Relaxed structures from a DFT study of one Au atom on free-standing graphene with a divacancy whose 4 rim atoms are replaced by N

They can include metastable forms and reference structures, such as a clean host or a free molecule. Learned potentials proposed many of the starting structures, and made any amorphous part.

A slab (AuC66N4), relaxed in r2SCAN+rVV10:
71
Lattice="14.7285 0 0 -7.3642 12.7552 0 0 0 14" pbc="T T F"
Au -0.002 0 6.992
C 9.225 0.34 7.002
C 11.71 0.284 6.997
C 4.277 0.384 7.004
C 6.747 0.357 7.004
N 1.889 0.497 7
C 11.753 1.717 6.996
C 4.317 1.802 7.007
C 6.774 1.77 7.001
C 9.25 1.755 6.996
N -0.517 1.886 7.002
C 1.894 1.869 7.009
C 10.497 2.443 6.994
C 3.109 2.543 7.012
C 5.547 2.487 7.004
C 8.013 2.467 6.996
C 12.973 2.471 6.999
C 0.669 2.576 7.009
C -1.808 3.898 6.999
C 3.092 3.943 7.014
C 5.544 3.902 7.002
C 8.005 3.881 6.991
C 10.469 3.866 6.99
C 0.645 3.965 7.012
C -0.601 4.641 7.006
C 4.321 4.619 7.008
C 6.771 4.594 6.994
C 9.234 4.581 6.987
C 11.682 4.595 6.993
C 1.867 4.651 7.015
C -3.066 6.022 6.992
C -0.622 6.048 7.006
C 4.298 6.022 7.007
C 6.756 6.002 6.992
C 9.218 6.004 6.985
C 1.838 6.053 7.014
C 3.064 6.734 7.012
C 5.524 6.703 6.998
C 7.983 6.707 6.986
C 10.427 6.734 6.987
C -1.857 6.752 6.999
C 0.605 6.753 7.011
C 3.041 8.136 7.011
C 5.495 8.105 6.998
C 7.962 8.115 6.987
C -4.321 8.161 6.988
C -1.872 8.174 6.999
C 0.59 8.162 7.01
C 4.269 8.812 7.005
C 6.716 8.79 6.992
C -3.107 8.89 6.994
C -0.644 8.875 7.006
C 1.818 8.853 7.012
C 9.17 8.858 6.987
C 4.252 10.212 7.004
C 6.692 10.179 6.993
C -5.611 10.285 6.99
C -3.135 10.313 6.997
C -0.652 10.288 7.006
C 1.815 10.269 7.009
C 5.467 10.886 6.997
N 7.878 10.87 6.989
C -4.392 11.039 6.995
C -1.889 11.001 7.002
C 0.588 10.986 7.008
C 3.044 10.954 7.006
N 5.472 12.259 6.993
C -1.864 12.416 7.004
C 0.615 12.398 7.005
C 3.084 12.371 7.002
C -4.348 12.472 7
